Relaxed surfaces of ZrTa4N6 (P6322)

Miller indices refer to the conventional cell with roughly a = 5.2 Å, c = 10.5 Å. A slab's termination, or an adsorbate's site, needn't be the most stable one. Unless it was free, the lattice is the bulk crystal's, which may come from another functional.

A (10-12) slab (36 N, 24 Ta and 6 Zr atoms), relaxed in r2SCAN:
66
Lattice="5.2428 0 0 0 13.8575 0 0 0 24.6639" pbc="T T F"
N 1.147 3.944 7.573
N 1.646 10.741 7.625
N 0.729 0.165 7.972
Ta 1.746 2.011 8
N 1.891 7.019 8.031
Ta 0.858 8.9 8.006
Zr 0.106 11.991 8.296
Ta 2.465 5.084 8.423
N 3.467 2.939 8.495
N 4.36 9.864 8.506
Ta 4.264 0.998 8.99
Ta 3.593 7.942 9.037
N 4.325 5.929 9.181
N 3.476 12.803 9.165
Zr 5.112 3.922 9.338
Ta 2.72 10.831 9.319
N 0.864 1.997 9.818
N 1.754 8.958 9.788
Ta 1.767 0.027 10.024
Ta 0.845 6.962 10.055
N 1.73 4.984 10.25
N 0.934 11.896 10.22
N 3.542 0.94 10.937
N 4.383 7.857 11.002
Ta 3.483 5.887 11.239
Ta 4.385 12.793 11.205
N 3.422 10.912 11.428
N 4.44 3.923 11.473
Ta 0.013 1.968 11.709
Zr 2.632 8.923 11.759
N 0.859 0.017 12.012
N 1.69 6.934 12.065
Ta 0.928 4.932 12.332
Ta 1.672 11.86 12.332
N 1.69 2.929 12.598
N 0.859 9.846 12.652
Zr 2.632 0.94 12.905
Ta 0.013 7.895 12.955
N 4.44 5.94 13.191
N 3.422 12.808 13.236
Ta 3.483 3.976 13.425
Ta 4.385 10.927 13.459
N 4.383 2.006 13.662
N 3.542 8.923 13.727
N 1.73 4.879 14.414
N 0.934 11.824 14.444
Ta 0.845 2.901 14.609
Ta 1.767 9.836 14.64
N 0.864 7.866 14.846
N 1.754 0.905 14.876
Zr 5.112 5.941 15.326
Ta 2.72 12.89 15.345
N 4.325 3.934 15.483
N 3.476 10.917 15.499
Ta 3.593 1.921 15.627
Ta 4.264 8.865 15.674
N 4.36 -0.001 16.158
Ta 2.465 4.779 16.24
N 3.467 6.924 16.169
Zr 0.106 11.73 16.368
N 1.891 2.844 16.632
Ta 0.858 0.963 16.658
Ta 1.746 7.852 16.663
N 0.729 9.698 16.692
N 1.646 12.98 17.039
N 1.147 5.919 17.091

A (11-20) slab (48 N, 32 Ta and 8 Zr atoms), relaxed in r2SCAN:
88
Lattice="9.0808 0 0 0 10.4675 0 0 0 26.411" pbc="T T F"
Ta 1.495 0.026 7.699
Ta 7.586 10.441 7.699
Ta 4.54 0 7.816
N 6.11 1.265 8.336
N 2.971 9.202 8.336
N 2.936 1.338 8.394
N 0.024 1.367 8.389
N 6.145 9.13 8.394
N 9.057 9.1 8.389
Zr 7.53 2.597 9.306
Zr 1.551 7.87 9.306
Ta 1.54 2.561 9.43
Ta 7.541 7.906 9.43
N 0.048 3.907 10.01
N 9.033 6.56 10.01
Ta 0 0 10.201
Ta 3.099 0.012 10.187
N 2.911 3.885 10.157
N 6.121 3.905 10.238
N 2.96 6.563 10.238
N 6.169 6.583 10.157
Ta 5.982 10.455 10.187
Ta 4.54 5.234 10.869
N 1.532 1.323 10.988
N 7.503 1.329 11.008
Ta 1.455 5.219 10.981
Ta 7.625 5.249 10.981
N 1.577 9.139 11.008
N 7.549 9.144 10.988
N 4.584 1.319 11.128
N 4.496 9.148 11.128
Zr 3.065 2.624 11.949
Ta 6.03 2.632 11.886
Ta 3.051 7.836 11.886
Zr 6.016 7.843 11.949
N 4.59 3.935 12.694
N 7.503 3.938 12.715
N 1.578 6.53 12.715
N 4.491 6.533 12.694
Ta 7.623 0.006 12.784
N 1.544 3.92 12.798
N 7.537 6.547 12.798
Ta 1.458 10.462 12.784
Ta 4.54 0 12.894
Ta 0 5.234 13.517
N 6.085 1.313 13.613
Ta 3.083 5.228 13.627
Ta 5.998 5.239 13.627
N 2.996 9.154 13.613
N 0.05 1.299 13.717
N 2.963 1.296 13.696
N 6.118 9.172 13.696
N 9.031 9.169 13.717
Ta 1.49 2.602 14.525
Zr 7.605 2.609 14.462
Zr 1.475 7.858 14.462
Ta 7.591 7.866 14.525
N 0.044 3.914 15.283
N 9.037 6.553 15.283
Ta 5.996 0.015 15.43
N 2.963 3.905 15.403
N 6.072 3.91 15.423
N 3.008 6.557 15.423
N 6.118 6.562 15.403
Ta 3.085 10.453 15.43
Ta 0 0 15.542
N 1.581 1.329 16.173
Ta 1.442 5.246 16.224
Ta 4.54 5.234 16.21
Ta 7.639 5.222 16.224
N 7.5 9.138 16.173
N 7.452 1.349 16.254
N 1.629 9.119 16.254
N 4.588 1.326 16.401
N 4.493 9.141 16.401
Ta 6.08 2.673 16.981
Ta 3.001 7.795 16.981
Zr 2.989 2.636 17.105
Zr 6.091 7.831 17.105
N 4.564 3.866 18.022
N 7.477 3.896 18.017
N 1.604 6.571 18.017
N 4.516 6.601 18.022
N 1.569 3.969 18.075
N 7.512 6.499 18.075
Ta 0 5.234 18.595
Ta 6.036 5.207 18.712
Ta 3.045 5.26 18.712

A (11-22) slab (60 N, 40 Ta and 10 Zr atoms), relaxed in r2SCAN:
110
Lattice="9.0808 0 0 0 11.7071 0 0 0 27.0065" pbc="T T F"
N 0.148 0.259 7.685
N 1.618 3.058 8.009
N 7.415 3.137 7.985
Zr 7.479 1.121 8.459
N 1.653 8.582 8.548
N 4.51 8.483 8.553
N 7.516 8.655 8.555
Ta 3.125 9.985 8.567
Ta 6 10.102 8.554
Ta 9.025 10.101 8.577
N 4.491 5.417 8.739
Ta 1.361 1.316 8.83
Zr 6.103 7.022 8.824
Ta 3.005 6.932 8.943
Ta 9.039 3.954 9.084
N 1.607 5.51 9.057
Ta 2.999 3.9 9.245
Ta 6.063 3.904 9.24
N 7.501 5.477 9.176
N 1.645 10.918 9.692
N 4.576 10.911 9.829
N 7.571 10.944 9.827
N 9.061 1.976 10.055
N 6.1 1.899 10.158
N 2.969 1.953 10.16
Ta 1.459 8.94 10.756
Ta 4.557 8.916 10.831
Ta 7.623 8.971 10.782
N 3.004 7.376 10.882
N 6.111 7.374 10.922
N 9.04 7.363 11.029
Ta 6.103 0.02 11.065
Zr 3.05 0.028 11.153
Zr 1.458 5.797 11.203
Ta 7.571 5.857 11.189
N 6.108 4.3 11.338
N 9.019 4.301 11.29
N 3.01 4.274 11.412
Ta 7.605 2.7 11.531
Ta 4.539 2.756 11.485
Ta 1.464 2.711 11.568
N 2.963 9.735 12.137
N 6.071 9.775 12.094
N 0.051 9.718 12.211
N 4.597 0.802 12.461
N 7.497 0.767 12.498
N 1.543 0.729 12.568
Ta 3.075 7.793 13.102
Ta 6 7.79 13.112
Ta 9.078 7.765 13.183
N 1.577 6.212 13.332
N 7.545 6.241 13.292
N 4.499 6.196 13.354
Ta 3.043 4.671 13.503
Zr 6.065 4.671 13.503
Ta 1.528 10.525 13.503
Zr 7.533 10.525 13.503
N 1.577 3.131 13.675
N 4.499 3.147 13.652
N 7.545 3.102 13.714
Ta 9.078 1.578 13.823
Ta 3.075 1.55 13.905
Ta 6 1.553 13.895
N 1.543 8.614 14.439
N 4.597 8.541 14.546
N 7.497 8.576 14.508
N 0.051 11.332 14.795
N 2.963 11.315 14.869
N 6.071 11.275 14.913
Ta 1.464 6.632 15.438
Ta 4.539 6.587 15.521
Ta 7.605 6.643 15.476
N 3.01 5.069 15.595
N 6.108 5.043 15.668
N 9.019 5.042 15.716
Zr 1.458 3.546 15.803
Ta 7.571 3.486 15.818
Zr 3.05 9.315 15.854
Ta 6.103 9.323 15.942
N 9.04 1.98 15.977
N 3.004 1.967 16.125
N 6.111 1.969 16.085
Ta 4.557 0.427 16.175
Ta 7.623 0.372 16.224
Ta 1.459 0.403 16.25
N 2.969 7.39 16.846
N 6.1 7.444 16.848
N 9.061 7.367 16.951
N 4.576 10.139 17.177
N 7.571 10.106 17.179
N 1.645 10.132 17.315
N 7.501 3.866 17.831
Ta 2.999 5.443 17.762
Ta 6.063 5.439 17.767
N 1.607 3.833 17.95
Ta 9.039 5.389 17.922
Ta 3.005 2.411 18.064
Zr 6.103 2.321 18.183
Ta 1.361 8.027 18.177
N 4.491 3.926 18.267
Ta 9.025 10.949 18.43
Ta 3.125 11.065 18.439
N 7.516 0.688 18.452
N 1.653 0.761 18.458
N 4.51 0.86 18.453
Zr 7.479 8.222 18.548
Ta 6 10.949 18.453
N 7.415 6.206 19.022
N 1.618 6.285 18.998
N 0.148 9.084 19.321

A (11-23) slab (60 N, 40 Ta and 10 Zr atoms), relaxed in r2SCAN with the first 42 atoms held:
110
Lattice="9.0808 0 0 4.5404 13.0925 0 0 0 26.254" pbc="T T F"
N 10.617 9.989 11.602
N 4.582 9.921 11.692
N 7.503 9.945 11.66
Ta 1.469 1.545 11.925
Ta 7.612 1.545 11.925
Ta 4.54 1.591 11.863
N 3.004 3.106 12.05
N 6.119 3.15 11.992
N 9.039 3.173 11.96
Ta 7.567 4.702 12.079
Zr 10.594 4.702 12.079
N 3.004 6.298 12.108
N 9.039 6.231 12.198
N 6.119 6.254 12.166
Ta 7.612 7.859 12.233
Ta 10.55 7.859 12.233
Ta 4.54 7.813 12.295
N 9.123 12.575 12.467
N 12.043 12.552 12.498
N 6.077 12.508 12.556
Ta 6.054 10.461 13.127
Zr 12.108 10.461 13.127
N 6.077 8.414 13.698
N 9.123 8.347 13.787
N 2.962 8.37 13.756
Ta 9.081 0.016 13.959
Ta 7.612 13.063 14.021
Ta 10.55 13.063 14.021
N 7.545 1.531 14.146
N 1.578 1.575 14.088
N 4.498 1.599 14.056
Ta 3.027 3.127 14.175
Zr 6.054 3.127 14.175
N 7.545 4.724 14.204
N 4.498 4.656 14.294
N 10.659 4.68 14.262
Ta 3.072 6.285 14.329
Ta 6.009 6.285 14.329
Ta 9.081 6.238 14.391
N 4.582 11.001 14.562
N 7.503 10.977 14.594
N 10.617 10.933 14.652
N 4.649 13.066 7.671
Ta 4.558 11.215 8.367
N 1.644 2.573 8.486
N 7.407 2.659 8.497
Zr 7.51 0.67 8.856
Ta 1.406 0.716 8.999
N 12.037 11.445 9.445
N 6.097 11.478 9.456
N 4.495 4.765 9.648
Ta 9.058 3.271 9.721
N 9.151 11.281 9.752
Ta 3.021 3.172 9.857
Ta 6.032 3.18 9.87
N 10.697 4.801 9.934
N 7.509 4.736 10.047
Zr 6.086 6.305 10.007
N 10.725 7.925 9.98
N 7.5 7.982 9.971
Ta 3.006 6.253 10.097
N 4.514 7.818 10.064
Ta 5.958 9.42 10.19
Ta 12.21 9.419 10.205
N 9.061 1.119 10.311
Ta 9.088 9.274 10.271
N 6.055 1.011 10.423
N 2.99 1.06 10.385
Ta 10.585 11.957 10.891
Zr 7.574 12.018 10.954
Zr 7.574 8.842 15.221
Ta 10.644 8.838 15.305
N 10.645 6.823 15.848
N 4.53 6.748 15.947
N 7.52 6.78 15.859
Ta 9.105 11.528 16.04
Ta 5.997 11.496 16.116
Ta 12.171 11.476 16.095
N 9.03 0.032 16.158
N 10.676 13.065 16.249
Zr 1.416 1.635 16.337
N 3.026 3.107 16.28
N 6.052 3.081 16.332
Ta 7.599 4.682 16.313
Ta 10.542 4.682 16.339
N 7.532 13.058 16.258
Ta 7.595 1.611 16.369
N 9.032 3.213 16.481
Ta 4.518 4.636 16.45
N 12.132 9.347 16.657
N 9.116 9.379 16.667
N 6.16 9.333 16.802
Ta 5.935 7.078 17.313
Zr 2.931 7.216 17.639
N 6.167 5.15 17.922
N 2.799 5.075 17.976
Ta 4.494 9.92 18.036
Ta 10.558 9.92 18.064
Ta 7.674 10.032 18.064
Ta 7.55 13.084 18.231
N 7.337 1.612 18.317
Ta 3.124 3.06 18.327
Ta 5.906 3.084 18.343
N 12.077 11.344 18.348
N 6.205 11.42 18.343
N 9.075 11.492 18.4
Zr 10.674 13.005 18.361
N 1.805 1.473 18.453
N 4.535 1.485 18.562
N 4.69 7.913 18.587

A (20-23) slab (72 N, 48 Ta and 12 Zr atoms), relaxed in r2SCAN with the first 55 atoms held:
132
Lattice="5.2428 0 0 2.6214 24.9762 0 0 0 28.0371" pbc="T T F"
N 4.307 6.827 11.73
Ta 3.469 20.825 11.836
N 1.798 9.906 11.851
N 6.178 12.889 12.009
Zr 2.621 23.868 11.957
Ta 4.317 1.911 12.116
N 3.557 15.908 12.222
Zr 5.243 4.93 12.274
Ta 0.848 7.973 12.395
N 4.419 18.892 12.381
N 6.929 21.971 12.501
N 6.105 24.917 12.717
Ta 4.395 13.962 12.787
N 0.823 2.997 12.873
N 1.759 6.049 12.926
Ta 5.243 17.005 12.909
Ta 6.168 20.024 13.067
N 4.38 9.022 13.209
Ta 5.243 23.043 13.226
Ta 1.773 1.11 13.347
N 3.445 12.075 13.262
N 6.105 15.131 13.417
N 6.929 18.077 13.633
Ta 3.469 7.099 13.739
N 4.419 21.156 13.754
Zr 2.621 10.142 13.86
N 3.557 24.139 13.912
Ta 1.696 13.161 14.019
N 3.557 2.182 14.125
Zr 2.621 16.18 14.177
N 4.419 5.166 14.284
Ta 3.469 19.223 14.298
N 1.686 8.245 14.404
N 6.105 11.191 14.62
Ta 4.395 0.236 14.69
Ta 5.243 3.279 14.811
N 3.445 14.247 14.775
N 4.38 17.299 14.828
Ta 0.925 6.298 14.97
Ta 5.243 9.317 15.129
N 7.002 20.272 15.112
Ta 4.395 12.36 15.25
N 6.066 23.325 15.165
N 0.863 1.404 15.32
N 1.686 4.351 15.536
Ta 6.091 18.349 15.642
N 4.419 7.43 15.656
N 3.557 10.413 15.815
Zr 5.243 21.392 15.763
Ta 4.317 24.411 15.921
N 6.178 13.432 16.028
Zr 2.621 2.453 16.08
Ta 3.469 5.497 16.201
N 1.798 16.416 16.186
N 4.307 19.495 16.307
N 4.308 0.065 7.628
N 3.359 3.186 7.655
Zr 2.697 1.294 8.17
Ta 6.109 23.294 8.221
Ta 1.942 4.237 8.417
N 6.363 18.361 8.502
N 7.128 21.443 8.52
N 4.352 24.278 8.577
N 0.855 2.4 8.832
N 3.355 5.409 9.135
Ta 1.742 16.518 9.19
Ta 2.465 19.579 9.184
Ta 0.091 0.443 9.306
N 5.982 14.69 9.422
Ta 3.574 22.508 9.387
Ta 4.382 3.557 9.522
N 1.666 11.421 9.53
N 3.457 17.519 9.553
N 4.321 20.549 9.811
N 7 23.616 9.992
N 3.577 1.619 10.054
Ta 6.111 9.644 10.116
Zr 5.362 12.73 10.056
N 0.929 4.673 10.281
Ta 4.273 15.66 10.3
Zr 5.108 18.592 10.265
N 1.882 7.793 10.381
N 4.37 10.664 10.503
Ta 6.084 21.689 10.528
Ta 2.614 5.951 10.849
N 3.484 13.664 10.772
Ta 1.773 2.7 10.865
N 6.097 16.758 11.005
N 6.969 19.764 11.007
Ta 2.738 11.738 11.199
Ta 3.598 8.812 11.259
N 4.378 22.733 11.324
N 0.832 0.819 11.351
N 3.502 3.858 11.464
Ta 1.774 14.846 11.471
Ta 1.772 11.476 16.569
N 3.514 22.436 16.614
N 3.461 0.5 16.674
N 4.372 3.582 16.719
Ta 2.742 14.586 16.845
Ta 3.6 17.527 16.791
N 1.724 6.542 17.04
N 6.094 9.558 17.036
Ta 2.512 20.401 17.039
Ta 7.049 23.618 17.168
N 3.485 12.657 17.264
Ta 0.833 4.618 17.518
N 4.374 15.661 17.529
Ta 4.272 10.664 17.739
N 7.132 18.565 17.664
N 6.206 21.621 17.718
Zr 5.106 7.72 17.776
Ta 6.107 16.689 17.927
N 1.73 2.698 18.025
Zr 5.366 13.597 17.983
N 3.561 24.647 18.004
N 4.316 5.758 18.243
Ta 4.661 22.767 18.381
N 3.461 8.805 18.482
N 1.668 14.906 18.509
N 5.983 11.628 18.613
Ta 2.65 0.895 18.743
Ta 3.568 3.785 18.669
Ta 1.746 9.795 18.845
Ta 2.46 6.71 18.861
N 6.097 23.967 19.133
N 4.363 1.945 19.407
N 1.871 4.851 19.52
N 1.13 7.952 19.538
Zr 5.217 0.051 19.835
Ta 0.866 2.993 19.813
N 1.644 1.18 20.442
